Relaxed crystal structures

CsNH2 (P21/m), relaxed in r2SCAN+D3:
{"group": "P2_1/m", "cell": {"a": 5.081, "b": 4.147, "c": 6.671, "beta": 100.21}, "sites": [["Cs", "2e", 0.1977, 0.25, 0.2999], ["N", "2e", 0.2833, 0.25, 0.7772], ["H", "4f", 0.3444, 0.0594, 0.8717]]}

Cs2PtH6 (Fm-3m), relaxed in r2SCAN+D3:
{"group": "Fm-3m", "cell": {"a": 8.891}, "sites": [["Cs", "8c", 0.25, 0.25, 0.25], ["Pt", "4a", 0, 0, 0], ["H", "24e", 0.1845, 0, 0]]}

Sr2OsH6 (Fm-3m), relaxed in r2SCAN+D3:
{"group": "Fm-3m", "cell": {"a": 7.57}, "sites": [["Sr", "8c", 0.25, 0.25, 0.25], ["Os", "4a", 0, 0, 0], ["H", "24e", 0.2276, 0, 0]]}

Ba2OsH6 (Fm-3m), relaxed in r2SCAN+D3:
{"group": "Fm-3m", "cell": {"a": 8.009}, "sites": [["Ba", "8c", 0.25, 0.25, 0.25], ["Os", "4a", 0, 0, 0], ["H", "24e", 0.2161, 0, 0]]}

Mg2OsH6 (Fm-3m), relaxed in r2SCAN+D3:
{"group": "Fm-3m", "cell": {"a": 6.598}, "sites": [["Mg", "8c", 0.25, 0.25, 0.25], ["Os", "4a", 0, 0, 0], ["H", "24e", 0.2548, 0, 0]]}

CaOsCdH6 (F-43m), relaxed in r2SCAN+D3:
{"group": "F-43m", "cell": {"a": 6.989}, "sites": [["Ca", "4c", 0.25, 0.25, 0.25], ["Cd", "4d", 0.75, 0.75, 0.75], ["Os", "4a", 0, 0, 0], ["H", "24f", 0.2429, 0, 0]]}

NaOsAlH6 (F-43m), relaxed in r2SCAN+rVV10:
{"group": "F-43m", "cell": {"a": 6.525}, "sites": [["Na", "4c", 0.25, 0.25, 0.25], ["Al", "4d", 0.75, 0.75, 0.75], ["Os", "4a", 0, 0, 0], ["H", "24f", 0.258, 0, 0]]}

NaOsAlH6 (F-43m), relaxed in r2SCAN+rVV10:
{"group": "F-43m", "cell": {"a": 6.864}, "sites": [["Na", "4c", 0.25, 0.25, 0.25], ["Al", "4b", 0.5, 0.5, 0.5], ["Os", "4a", 0, 0, 0], ["H", "24f", 0.2494, 0, 0]]}

SrOsHgH6 (F-43m), relaxed in r2SCAN+rVV10:
{"group": "F-43m", "cell": {"a": 7.254}, "sites": [["Sr", "4c", 0.25, 0.25, 0.25], ["Hg", "4d", 0.75, 0.75, 0.75], ["Os", "4a", 0, 0, 0], ["H", "24f", 0.2351, 0, 0]]}

KBa2NH2 (P-3m1), relaxed in r2SCAN+D3:
{"group": "P-3m1", "cell": {"a": 3.983, "c": 10.094}, "sites": [["N", "1a", 0, 0, 0], ["Ba", "2d", "1/3", "2/3", 0.1487], ["H", "2d", "2/3", "1/3", 0.3415], ["K", "1b", 0, 0, 0.5]]}

Ba2(BH4)As (R3m), relaxed in r2SCAN+D3:
{"group": "R3m", "cell": {"a": 4.776, "c": 23}, "sites": [["As", "3a", 0, 0, 0], ["Ba", "3a", 0, 0, 0.2596], ["Ba", "3a", 0, 0, 0.741], ["B", "3a", 0, 0, 0.502], ["H", "3a", 0, 0, 0.5551], ["H", "9b", 0.8604, 0.1396, 0.4839]]}

CsBa2AsH2 (P-3m1), relaxed in r2SCAN+D3:
{"group": "P-3m1", "cell": {"a": 4.632, "c": 10.325}, "sites": [["As", "1a", 0, 0, 0], ["Ba", "2d", "1/3", "2/3", 0.1699], ["H", "2d", "2/3", "1/3", 0.3334], ["Cs", "1b", 0, 0, 0.5]]}

OsZn2H6 (Fm-3m), relaxed in r2SCAN+rVV10:
{"group": "Fm-3m", "cell": {"a": 6.48}, "sites": [["Zn", "8c", 0.25, 0.25, 0.25], ["Os", "4a", 0, 0, 0], ["H", "24e", 0.2581, 0, 0]]}

MgOsZnH6 (F-43m), relaxed in r2SCAN+D3:
{"group": "F-43m", "cell": {"a": 6.529}, "sites": [["Mg", "4c", 0.25, 0.25, 0.25], ["Zn", "4d", 0.75, 0.75, 0.75], ["Os", "4a", 0, 0, 0], ["H", "24f", 0.2566, 0, 0]]}
